Relaxed structures from a DFT study of interstitial Zn at the Lomer edge dislocation in Si (Fd-3m)

They can include metastable forms and reference structures, such as a clean host or a free molecule. Learned potentials proposed many of the starting structures, and made any amorphous part.

The defect in the dipole's cell (Si560Zn, charge -2), relaxed in r2SCAN:
561
Lattice="19.118 -19.3038 -1.9265 19.1181 19.3038 1.9234 0 0 15.3992" pbc="T T T"
Si 19.194 -17.248 -0.002
Si 21.213 -15.867 -0.004
Si 17.385 -15.839 -0.003
Si 15.895 -11.677 -0.002
Si 19.631 -11.737 -0.004
Si 23.473 -11.736 -0.005
Si 12.122 -11.557 -0.001
Si 25.453 -10.372 -0.005
Si 10.191 -10.291 -0.001
Si 14.048 -10.293 -0.002
Si 17.786 -10.316 -0.003
Si 21.557 -10.346 -0.005
Si 8.275 -6.468 0
Si 12.121 -6.466 -0.001
Si 15.836 -6.302 -0.002
Si 19.543 -6.193 -0.005
Si 23.402 -6.17 -0.005
Si 27.339 -6.057 -0.01
Si 31.275 -6.054 -0.008
Si 10.198 -5.235 0
Si 6.491 -5.02 -0.001
Si 13.906 -5.017 -0.001
Si 17.592 -4.81 -0.004
Si 21.406 -4.801 -0.004
Si 25.293 -4.741 -0.007
Si 33.327 -4.739 -0.002
Si 29.307 -4.619 -0.022
Si 9.011 -1.241 -0.001
Si 11.395 -1.238 0
Si 5.411 -0.764 0
Si 14.993 -0.761 -0.002
Si 1.536 -0.707 0
Si 18.854 -0.711 -0.002
Si 22.716 -0.677 -0.006
Si 35.897 -0.663 -0.004
Si 26.647 -0.543 -0.013
Si 31.955 -0.535 -0.012
Si 18.843 -18.591 1.923
Si 17.578 -14.483 1.922
Si 21.395 -14.496 1.922
Si 19.532 -13.105 1.921
Si 23.399 -13.138 1.92
Si 15.823 -12.992 1.922
Si 10.195 -9.008 1.924
Si 14.053 -9.006 1.922
Si 17.789 -8.979 1.922
Si 21.558 -8.955 1.92
Si 25.45 -8.939 1.92
Si 29.309 -8.93 1.922
Si 8.261 -7.745 1.924
Si 12.128 -7.743 1.924
Si 15.898 -7.618 1.923
Si 19.637 -7.561 1.92
Si 23.478 -7.571 1.92
Si 27.376 -7.492 1.921
Si 10.201 -3.988 1.924
Si 6.586 -3.717 1.924
Si 13.817 -3.713 1.924
Si 17.402 -3.455 1.921
Si 21.221 -3.432 1.919
Si 25.157 -3.344 1.919
Si 33.454 -3.339 1.924
Si 29.303 -3.206 1.922
Si 8.511 -2.475 1.924
Si 11.891 -2.474 1.925
Si 4.986 -2.097 1.925
Si 15.42 -2.095 1.923
Si 19.215 -2.052 1.923
Si 23.066 -2.022 1.921
Si 35.561 -2.014 1.922
Si 27.079 -1.901 1.923
Si 31.527 -1.894 1.923
Zn 29.292 -0.328 1.919
Si 7.944 1.896 1.924
Si 12.454 1.897 1.925
Si 3.938 2.022 1.924
Si 16.444 2.028 1.926
Si 20.295 2.057 1.924
Si 24.085 2.102 1.924
Si 34.515 2.103 1.921
Si 27.615 2.466 1.922
Si 30.99 2.467 1.923
Si 10.202 3.11 1.925
Si 6.047 3.341 1.923
Si 14.347 3.346 1.927
Si 18.288 3.438 1.927
Si 22.104 3.463 1.926
Si 25.691 3.717 1.922
Si 32.912 3.72 1.922
Si 29.303 3.984 1.922
Si 8.259 7.48 1.923
Si 12.127 7.481 1.925
Si 16.029 7.57 1.927
Si 19.868 7.567 1.926
Si 23.605 7.624 1.923
Si 27.378 7.745 1.923
Si 10.195 8.924 1.924
Si 14.054 8.932 1.925
Si 17.946 8.96 1.927
Si 21.715 8.987 1.924
Si 25.452 9.009 1.923
Si 23.679 12.998 1.923
Si 16.101 13.139 1.926
Si 19.969 13.112 1.925
Si 18.104 14.501 1.925
Si 21.924 14.49 1.924
Si 19.196 -17.247 3.848
Si 21.215 -15.866 3.847
Si 17.388 -15.837 3.849
Si 15.894 -11.677 3.847
Si 19.632 -11.737 3.846
Si 23.473 -11.736 3.846
Si 12.124 -11.554 3.847
Si 25.453 -10.372 3.846
Si 10.191 -10.29 3.849
Si 14.049 -10.291 3.847
Si 17.785 -10.316 3.846
Si 21.558 -10.345 3.845
Si 8.275 -6.468 3.849
Si 12.121 -6.466 3.848
Si 15.836 -6.303 3.847
Si 19.543 -6.192 3.844
Si 23.402 -6.169 3.844
Si 10.198 -5.235 3.849
Si 6.491 -5.02 3.849
Si 13.906 -5.017 3.849
Si 17.592 -4.81 3.846
Si 21.406 -4.8 3.845
Si 25.293 -4.741 3.846
Si 33.326 -4.739 3.849
Si 9.011 -1.242 3.849
Si 5.411 -0.764 3.85
Si 14.993 -0.762 3.848
Si 1.536 -0.707 3.85
Si 18.854 -0.711 3.848
Si 22.715 -0.677 3.847
Si 35.897 -0.664 3.849
Si 7.549 0.545 3.849
Si 3.602 0.669 3.849
Si 20.658 0.718 3.85
Si 10.197 4.573 3.849
Si 6.174 4.739 3.848
Si 25.6 5.022 3.847
Si 33.011 5.025 3.847
Si 8.237 6.034 3.849
Si 23.669 6.309 3.847
Si 27.386 6.469 3.848
Si 31.225 6.471 3.847
Si 21.717 10.324 3.849
Si 25.454 10.296 3.847
Si 19.871 11.744 3.85
Si 23.609 11.683 3.848
Si 12.129 11.814 3.85
Si 22.115 15.847 3.849
Si 18.285 15.873 3.849
Si 20.304 17.253 3.848
Si 27.338 -6.058 3.851
Si 31.275 -6.054 3.854
Si 29.307 -4.619 3.866
Si 11.395 -1.238 3.85
Si 26.646 -0.543 3.857
Si 31.956 -0.536 3.858
Si 12.856 0.55 3.85
Si 16.795 0.681 3.851
Si 24.51 0.775 3.854
Si 34.092 0.774 3.851
Si 28.107 1.257 3.874
Si 30.493 1.26 3.874
Si 14.215 4.742 3.852
Si 18.103 4.807 3.851
Si 21.913 4.818 3.851
Si 29.306 5.229 3.851
Si 12.158 6.038 3.851
Si 16.106 6.171 3.852
Si 19.964 6.2 3.852
Si 14.052 10.367 3.851
Si 17.946 10.351 3.851
Si 16.028 11.737 3.851
Si 18.844 -18.592 5.773
Si 17.581 -14.48 5.773
Si 21.397 -14.495 5.772
Si 19.534 -13.104 5.772
Si 23.4 -13.138 5.771
Si 15.83 -12.984 5.777
Si 10.195 -9.007 5.773
Si 14.054 -9.004 5.772
Si 17.79 -8.977 5.77
Si 21.559 -8.954 5.769
Si 25.449 -8.94 5.773
Si 29.309 -8.93 5.773
Si 8.261 -7.744 5.774
Si 12.128 -7.742 5.773
Si 15.899 -7.617 5.772
Si 19.638 -7.559 5.769
Si 23.478 -7.571 5.769
Si 27.373 -7.493 5.776
Si 10.201 -3.989 5.774
Si 6.586 -3.718 5.774
Si 13.817 -3.714 5.774
Si 17.402 -3.455 5.77
Si 21.22 -3.433 5.769
Si 25.16 -3.341 5.768
Si 33.454 -3.339 5.773
Si 29.302 -3.117 5.767
Si 8.511 -2.475 5.774
Si 11.891 -2.474 5.775
Si 4.986 -2.098 5.774
Si 15.419 -2.095 5.773
Si 19.214 -2.053 5.773
Si 23.066 -2.026 5.771
Si 35.561 -2.019 5.772
Si 27.055 -1.896 5.774
Si 31.558 -1.893 5.775
Si 7.945 1.896 5.774
Si 12.453 1.897 5.775
Si 3.939 2.022 5.774
Si 16.443 2.028 5.776
Si 20.293 2.058 5.774
Si 24.081 2.106 5.777
Si 34.519 2.107 5.774
Si 27.594 2.489 5.804
Si 31.011 2.49 5.803
Si 10.202 3.11 5.775
Si 6.048 3.341 5.773
Si 14.347 3.346 5.778
Si 18.286 3.439 5.777
Si 22.101 3.465 5.779
Si 25.675 3.734 5.782
Si 32.928 3.738 5.781
Si 29.303 3.986 5.779
Si 8.259 7.48 5.773
Si 12.127 7.481 5.775
Si 16.029 7.57 5.777
Si 19.867 7.567 5.776
Si 23.605 7.624 5.773
Si 27.376 7.748 5.771
Si 10.195 8.924 5.775
Si 14.054 8.932 5.777
Si 17.945 8.96 5.777
Si 21.715 8.987 5.773
Si 25.45 9.01 5.772
Si 23.679 12.998 5.772
Si 16.101 13.14 5.775
Si 19.969 13.113 5.774
Si 18.104 14.501 5.773
Si 21.924 14.49 5.773
Si 19.195 -17.248 7.698
Si 21.214 -15.867 7.696
Si 17.387 -15.838 7.696
Si 15.901 -11.668 7.698
Si 19.634 -11.735 7.696
Si 23.474 -11.736 7.696
Si 12.124 -11.55 7.698
Si 25.453 -10.373 7.697
Si 10.191 -10.287 7.699
Si 14.051 -10.288 7.698
Si 17.791 -10.31 7.697
Si 21.559 -10.344 7.695
Si 8.275 -6.469 7.699
Si 12.121 -6.467 7.699
Si 15.836 -6.303 7.698
Si 19.542 -6.193 7.695
Si 23.401 -6.17 7.694
Si 27.347 -6.042 7.695
Si 31.267 -6.039 7.698
Si 10.198 -5.236 7.699
Si 6.491 -5.02 7.699
Si 13.906 -5.017 7.699
Si 17.592 -4.811 7.696
Si 21.405 -4.801 7.695
Si 25.292 -4.74 7.694
Si 33.327 -4.739 7.698
Si 29.307 -4.575 7.696
Si 9.01 -1.242 7.699
Si 11.395 -1.238 7.7
Si 5.411 -0.764 7.699
Si 14.992 -0.762 7.697
Si 1.537 -0.707 7.7
Si 18.853 -0.712 7.697
Si 22.716 -0.677 7.695
Si 35.896 -0.664 7.697
Si 26.652 -0.548 7.697
Si 31.952 -0.542 7.699
Si 7.549 0.545 7.699
Si 12.856 0.55 7.7
Si 3.603 0.668 7.699
Si 16.794 0.681 7.701
Si 20.657 0.717 7.699
Si 24.515 0.77 7.698
Si 34.089 0.77 7.696
Si 28.111 1.241 7.707
Si 30.492 1.245 7.708
Si 10.197 4.573 7.7
Si 6.174 4.739 7.698
Si 14.215 4.743 7.702
Si 18.101 4.808 7.702
Si 21.91 4.821 7.702
Si 25.591 5.034 7.704
Si 33.02 5.037 7.703
Si 29.306 5.244 7.696
Si 8.237 6.034 7.699
Si 12.157 6.038 7.701
Si 16.105 6.171 7.703
Si 19.961 6.202 7.702
Si 23.661 6.317 7.702
Si 27.382 6.475 7.698
Si 31.228 6.477 7.698
Si 21.716 10.326 7.697
Si 25.454 10.297 7.697
Si 14.053 10.365 7.703
Si 17.946 10.352 7.701
Si 16.028 11.737 7.7
Si 19.87 11.746 7.698
Si 23.609 11.684 7.697
Si 12.131 11.812 7.705
Si 22.115 15.846 7.699
Si 18.285 15.871 7.699
Si 20.304 17.252 7.698
Si 18.844 -18.592 9.622
Si 17.581 -14.48 9.62
Si 21.396 -14.496 9.621
Si 19.534 -13.104 9.62
Si 23.399 -13.139 9.62
Si 15.83 -12.983 9.618
Si 10.195 -9.007 9.625
Si 14.054 -9.004 9.624
Si 17.79 -8.977 9.624
Si 21.559 -8.954 9.62
Si 25.451 -8.936 9.62
Si 29.309 -8.927 9.622
Si 8.26 -7.744 9.625
Si 12.128 -7.742 9.624
Si 15.899 -7.617 9.623
Si 19.638 -7.56 9.621
Si 23.478 -7.57 9.62
Si 27.377 -7.485 9.621
Si 10.201 -3.989 9.624
Si 6.586 -3.718 9.624
Si 13.817 -3.714 9.624
Si 17.402 -3.455 9.62
Si 21.221 -3.433 9.619
Si 25.16 -3.343 9.619
Si 33.453 -3.34 9.624
Si 29.302 -3.111 9.622
Si 8.51 -2.475 9.623
Si 11.89 -2.474 9.625
Si 4.986 -2.098 9.624
Si 15.419 -2.095 9.623
Si 19.214 -2.053 9.623
Si 23.066 -2.025 9.621
Si 35.56 -2.018 9.622
Si 27.054 -1.897 9.621
Si 31.557 -1.894 9.622
Si 7.945 1.895 9.623
Si 12.454 1.897 9.625
Si 3.938 2.022 9.623
Si 16.444 2.028 9.625
Si 20.294 2.057 9.623
Si 24.084 2.102 9.623
Si 34.517 2.104 9.621
Si 27.614 2.482 9.621
Si 30.992 2.483 9.622
Si 10.202 3.11 9.624
Si 6.048 3.341 9.622
Si 14.347 3.345 9.627
Si 18.287 3.438 9.626
Si 22.103 3.463 9.626
Si 25.686 3.721 9.622
Si 32.918 3.726 9.622
Si 29.303 3.998 9.622
Si 8.259 7.48 9.623
Si 12.127 7.481 9.626
Si 16.029 7.57 9.628
Si 19.865 7.57 9.626
Si 23.598 7.634 9.623
Si 27.375 7.752 9.622
Si 10.195 8.925 9.625
Si 14.054 8.932 9.628
Si 17.944 8.961 9.627
Si 21.709 8.993 9.624
Si 25.449 9.013 9.623
Si 23.679 12.997 9.623
Si 16.102 13.139 9.625
Si 19.97 13.112 9.624
Si 18.105 14.5 9.624
Si 21.924 14.489 9.624
Si 19.196 -17.247 11.547
Si 21.215 -15.866 11.546
Si 17.389 -15.836 11.544
Si 15.894 -11.677 11.548
Si 19.631 -11.737 11.546
Si 23.473 -11.736 11.544
Si 12.124 -11.554 11.549
Si 25.452 -10.373 11.544
Si 10.191 -10.29 11.549
Si 14.049 -10.291 11.549
Si 17.785 -10.316 11.548
Si 21.558 -10.345 11.544
Si 8.275 -6.468 11.55
Si 12.121 -6.466 11.549
Si 15.836 -6.303 11.548
Si 19.543 -6.192 11.545
Si 23.401 -6.169 11.544
Si 27.347 -6.042 11.546
Si 31.267 -6.039 11.548
Si 10.198 -5.235 11.549
Si 6.491 -5.02 11.549
Si 13.906 -5.017 11.549
Si 17.592 -4.81 11.546
Si 21.406 -4.801 11.545
Si 25.292 -4.74 11.545
Si 33.327 -4.739 11.549
Si 29.307 -4.575 11.548
Si 9.01 -1.242 11.548
Si 11.395 -1.238 11.55
Si 5.411 -0.764 11.549
Si 14.992 -0.762 11.547
Si 1.536 -0.707 11.549
Si 18.853 -0.712 11.547
Si 22.716 -0.677 11.545
Si 35.896 -0.664 11.547
Si 26.652 -0.549 11.545
Si 31.952 -0.542 11.546
Si 7.549 0.545 11.549
Si 12.856 0.55 11.55
Si 3.602 0.669 11.548
Si 20.657 0.717 11.549
Si 24.515 0.77 11.548
Si 34.089 0.771 11.546
Si 28.11 1.241 11.535
Si 30.492 1.245 11.537
Si 10.197 4.572 11.549
Si 6.174 4.739 11.547
Si 21.91 4.82 11.548
Si 25.591 5.034 11.54
Si 33.02 5.037 11.54
Si 29.306 5.245 11.548
Si 8.237 6.034 11.548
Si 19.962 6.202 11.55
Si 23.662 6.317 11.543
Si 27.382 6.475 11.546
Si 31.229 6.477 11.546
Si 25.454 10.297 11.549
Si 23.609 11.684 11.548
Si 12.127 11.82 11.55
Si 22.115 15.846 11.549
Si 18.285 15.871 11.549
Si 20.304 17.252 11.548
Si 16.794 0.681 11.551
Si 14.215 4.742 11.551
Si 18.102 4.807 11.551
Si 12.158 6.037 11.55
Si 16.107 6.17 11.552
Si 21.716 10.326 11.55
Si 14.05 10.37 11.55
Si 17.945 10.352 11.552
Si 16.028 11.738 11.551
Si 19.87 11.745 11.551
Si 27.594 2.49 13.437
Si 31.011 2.49 13.441
Si 18.843 -18.591 13.472
Si 17.578 -14.483 13.471
Si 21.395 -14.496 13.471
Si 19.532 -13.105 13.47
Si 23.399 -13.138 13.47
Si 15.823 -12.992 13.474
Si 10.195 -9.008 13.474
Si 14.053 -9.005 13.473
Si 17.789 -8.979 13.472
Si 21.558 -8.955 13.469
Si 25.449 -8.94 13.467
Si 29.309 -8.93 13.471
Si 8.261 -7.745 13.474
Si 12.128 -7.743 13.474
Si 15.898 -7.618 13.473
Si 19.637 -7.56 13.47
Si 23.478 -7.571 13.469
Si 27.374 -7.493 13.466
Si 10.201 -3.988 13.474
Si 6.586 -3.717 13.474
Si 13.817 -3.713 13.474
Si 17.402 -3.455 13.47
Si 21.221 -3.432 13.469
Si 25.16 -3.341 13.469
Si 33.454 -3.338 13.474
Si 29.302 -3.116 13.477
Si 8.51 -2.475 13.473
Si 11.891 -2.474 13.475
Si 4.985 -2.097 13.474
Si 15.419 -2.095 13.473
Si 19.214 -2.053 13.472
Si 23.066 -2.026 13.471
Si 35.56 -2.018 13.472
Si 27.055 -1.897 13.469
Si 31.558 -1.893 13.47
Si 7.945 1.895 13.473
Si 12.453 1.897 13.474
Si 3.939 2.022 13.473
Si 16.443 2.028 13.475
Si 20.293 2.058 13.473
Si 24.082 2.106 13.47
Si 34.519 2.108 13.467
Si 10.202 3.11 13.474
Si 6.048 3.341 13.472
Si 14.347 3.345 13.477
Si 18.287 3.438 13.476
Si 22.101 3.465 13.473
Si 25.675 3.735 13.462
Si 32.928 3.738 13.462
Si 29.303 3.986 13.465
Si 8.259 7.48 13.472
Si 12.127 7.481 13.474
Si 16.03 7.569 13.475
Si 19.868 7.567 13.475
Si 23.605 7.624 13.474
Si 27.376 7.748 13.474
Si 10.195 8.925 13.473
Si 14.055 8.931 13.474
Si 17.946 8.96 13.476
Si 21.715 8.987 13.474
Si 25.45 9.01 13.474
Si 23.679 12.998 13.473
Si 16.102 13.139 13.476
Si 19.969 13.113 13.475
Si 18.104 14.501 13.474
Si 21.924 14.49 13.474
Si 7.549 0.545 15.398
Si 12.856 0.55 15.4
Si 3.602 0.669 15.398
Si 16.795 0.681 15.4
Si 20.658 0.718 15.398
Si 24.511 0.775 15.394
Si 34.092 0.775 15.39
Si 28.106 1.259 15.367
Si 30.494 1.262 15.37
Si 10.197 4.573 15.399
Si 6.174 4.739 15.397
Si 14.215 4.742 15.401
Si 18.103 4.807 15.401
Si 21.913 4.818 15.4
Si 25.6 5.022 15.397
Si 33.011 5.025 15.396
Si 29.306 5.229 15.393
Si 8.237 6.034 15.398
Si 12.158 6.038 15.4
Si 16.106 6.171 15.401
Si 19.964 6.2 15.401
Si 23.669 6.309 15.399
Si 27.386 6.468 15.397
Si 31.224 6.47 15.396
Si 21.717 10.324 15.399
Si 25.454 10.296 15.398
Si 14.053 10.365 15.397
Si 17.946 10.351 15.401
Si 16.028 11.737 15.4
Si 19.871 11.744 15.399
Si 23.609 11.683 15.398
Si 12.132 11.812 15.394
Si 22.115 15.847 15.399
Si 18.285 15.872 15.399
Si 20.304 17.253 15.398
